Relaxed surfaces of Pt2In3Al2 (Immm)

Miller indices refer to the conventional cell with roughly a = 4.4 Å, b = 21.6 Å, c = 6.1 Å. A slab's termination, or an adsorbate's site, needn't be the most stable one. Unless it was free, the lattice is the bulk crystal's, which may come from another functional.

A (010) slab (4 Al, 6 In and 4 Pt atoms), relaxed in r2SCAN with the first 3 atoms held:
14
Lattice="4.351 0 0 0 6.1055 0 0 0 23.0681" pbc="T T F"
Al 2.175 1.505 11.605
Al 2.175 4.6 11.605
Pt 0 0 11.673
In 2.175 1.503 7.033
In 2.175 4.602 7.033
In 0 1.452 9.323
In 0 4.654 9.323
Pt 2.175 3.053 9.569
Al 0 1.57 13.631
Pt 2.175 3.053 13.554
Al 0 4.535 13.631
Pt 0 0 15.573
In 2.175 1.574 15.961
In 2.175 4.532 15.961

A (010) slab (8 Al, 12 In and 8 Pt atoms), relaxed in r2SCAN:
28
Lattice="6.1055 0 0 0 8.702 0 0 0 25.2539" pbc="T T F"
In 1.486 6.544 7.089
In 4.62 6.544 7.089
In 1.452 0.063 9.307
In 4.654 0.063 9.307
In 1.454 4.298 9.319
In 4.651 4.298 9.319
Pt 3.053 6.53 9.533
Pt 3.053 2.18 9.704
Al 1.457 2.16 11.628
Al 4.649 2.16 11.628
Al 1.487 6.543 11.567
Al 4.619 6.543 11.567
Pt 0 0.007 11.73
Pt 0 4.342 11.717
Pt 3.053 2.184 13.537
Pt 3.053 6.52 13.524
Al 1.596 4.367 13.626
Al 4.509 4.367 13.626
Al 1.566 8.685 13.687
Al 4.539 8.685 13.687
Pt 0 4.347 15.55
Pt 0 8.698 15.721
In 1.598 2.228 15.934
In 4.507 2.228 15.934
In 1.601 6.463 15.947
In 4.504 6.463 15.947
In 1.567 8.684 18.165
In 4.539 8.684 18.165

A (101) slab (12 Al, 18 In and 12 Pt atoms), relaxed in r2SCAN:
42
Lattice="7.4972 0 0 -3.7486 10.9139 0 0 0 23.2746" pbc="T T F"
In 3.587 2.715 6.777
In -0.162 8.199 6.777
In 0.132 0 7.247
Al -0.015 4.395 7.741
Al 3.734 6.519 7.741
Pt 1.274 2.34 8.068
Pt -2.474 8.574 8.068
Pt 5.006 4.482 8.287
Pt 1.257 6.432 8.287
In 2.782 0 8.723
In 6.061 2.042 8.874
In 2.312 8.872 8.874
Al 2.509 4.38 9.094
Al -1.24 6.534 9.094
In 1.26 2.13 10.742
In -2.488 8.784 10.742
In 4.826 0 10.77
Al 4.957 4.406 10.817
Al 1.208 6.507 10.817
Pt 6.196 2.331 11.637
Pt 2.447 4.476 11.637
Pt -1.302 6.438 11.637
Pt 2.447 8.583 11.637
In 0.068 0 12.504
In 3.634 2.13 12.533
Al -0.063 4.406 12.457
Al 3.686 6.507 12.457
In -0.115 8.784 12.533
Al 2.385 4.38 14.181
Al -1.364 6.534 14.181
In 6.33 2.042 14.4
In 2.582 8.872 14.4
In 2.112 0 14.551
Pt -0.112 4.482 14.988
Pt 3.637 6.432 14.988
Pt 3.62 2.34 15.206
Pt -0.129 8.574 15.206
Al 4.909 4.395 15.534
Al 1.16 6.519 15.534
In 4.762 0 16.028
In 1.307 2.715 16.498
In -2.442 8.199 16.498

A (121) slab (16 Al, 24 In and 16 Pt atoms), relaxed in r2SCAN:
56
Lattice="7.4972 0 0 -1.2235 11.4747 0 0 0 28.0907" pbc="T T F"
In 1.197 3.862 6.978
Pt 6.384 3.321 8.139
In 7.335 0.731 8.247
Al 5.065 5.359 8.405
In 3.749 2.729 8.541
In 5.01 9.47 8.754
Pt 2.581 5.241 8.933
Al 1.304 7.365 9.019
In 2.559 0.217 9.479
Pt 6.324 7.157 9.514
Al 0.081 4.951 9.677
Pt 2.581 9.243 9.913
Al 3.842 7.03 10.257
In 6.268 2.368 10.627
In -0.075 9.326 10.798
Pt 3.701 2.254 11.34
Al 2.485 4.457 11.309
In 3.849 11.198 11.38
Al 6.26 6.444 11.938
In 1.194 1.718 12.095
Pt -0.009 4.266 12.16
In 2.549 8.597 12.531
Pt 3.755 6.127 12.696
Al 4.984 3.937 12.898
In 6.1 10.66 13.191
Pt -0.005 8.185 13.33
Al 1.259 5.943 13.523
In 3.799 1.214 13.838
In 4.921 8.072 14.253
Al -0.035 3.344 14.568
Pt 1.228 1.102 14.761
In 1.397 10.102 14.899
Al 3.737 5.35 15.193
Pt 4.966 3.159 15.394
In 6.172 0.689 15.559
Pt 1.232 5.021 15.931
In 0.03 7.568 15.996
Al 2.461 2.843 16.153
In 3.648 9.563 16.711
Al 6.236 4.829 16.782
Pt 5.02 7.032 16.751
In 0.075 11.435 17.293
In 2.453 6.919 17.464
Al 4.879 2.256 17.834
Pt 6.14 0.043 18.178
Al 1.143 4.336 18.414
Pt 2.397 2.129 18.577
In 6.161 9.07 18.611
Al -0.081 1.921 19.072
Pt 6.14 4.046 19.158
In 2.487 11.291 19.337
In 4.971 6.558 19.55
Al 3.656 3.927 19.686
In 1.386 8.556 19.844
Pt 2.337 5.965 19.951
In 0.027 5.425 21.113

A (071) slab (16 Al, 24 In and 16 Pt atoms), relaxed in r2SCAN with the first 23 atoms held:
56
Lattice="4.351 0 0 2.1755 23.9949 0 0 0 26.2755" pbc="T T F"
Al 2.175 2.079 11.1
Pt 2.175 7.08 11.329
In 2.175 12.175 11.276
Al 2.175 22.426 11.531
Pt 4.351 3.389 11.844
In 4.351 8.574 11.89
In 4.351 18.613 12.109
Pt 4.351 23.797 12.155
Al 2.175 4.761 12.469
In 2.175 15.011 12.724
Pt 2.175 20.107 12.67
Al 4.351 1.113 12.9
In 4.351 11.187 13.225
In 4.351 21.437 13.551
Al 2.175 7.517 13.877
Pt 2.175 12.518 14.106
In 2.175 17.613 14.053
Al 4.351 3.869 14.308
Pt 4.351 8.827 14.621
In 4.351 14.011 14.668
In 2.175 0.056 14.886
Pt 2.175 5.24 14.933
Al 2.175 10.198 15.246
In 2.18 4.219 7.168
In 4.353 0.311 7.745
In 2.173 6.946 8.398
Pt 2.177 1.704 8.552
In 4.349 13.487 8.809
Al 4.349 20.754 8.764
In 4.353 3.172 9.12
Al 2.173 17.02 9.112
Pt 2.174 21.97 9.115
Pt 4.349 18.377 9.459
Al 4.352 23.407 9.674
In 2.186 9.603 9.834
Pt 2.172 14.621 9.95
Al 2.174 19.651 10.118
In 4.351 5.767 10.389
In 4.349 15.961 10.863
Pt 4.352 1.565 15.405
In 2.174 20.398 15.621
Al 4.351 6.516 15.66
In 4.351 16.664 15.886
In 2.176 2.827 16.409
Al 2.176 12.975 16.65
In 2.173 23.117 16.84
Pt 2.175 17.962 16.879
Al 4.351 9.26 17.079
Pt 4.352 14.254 17.325
Pt 2.177 10.669 17.661
Al 2.177 15.574 17.692
In 2.176 5.374 17.778
Al 4.352 11.893 18.044
Pt 4.352 6.965 18.111
In 4.35 18.924 18.155
In 2.176 8.304 18.978
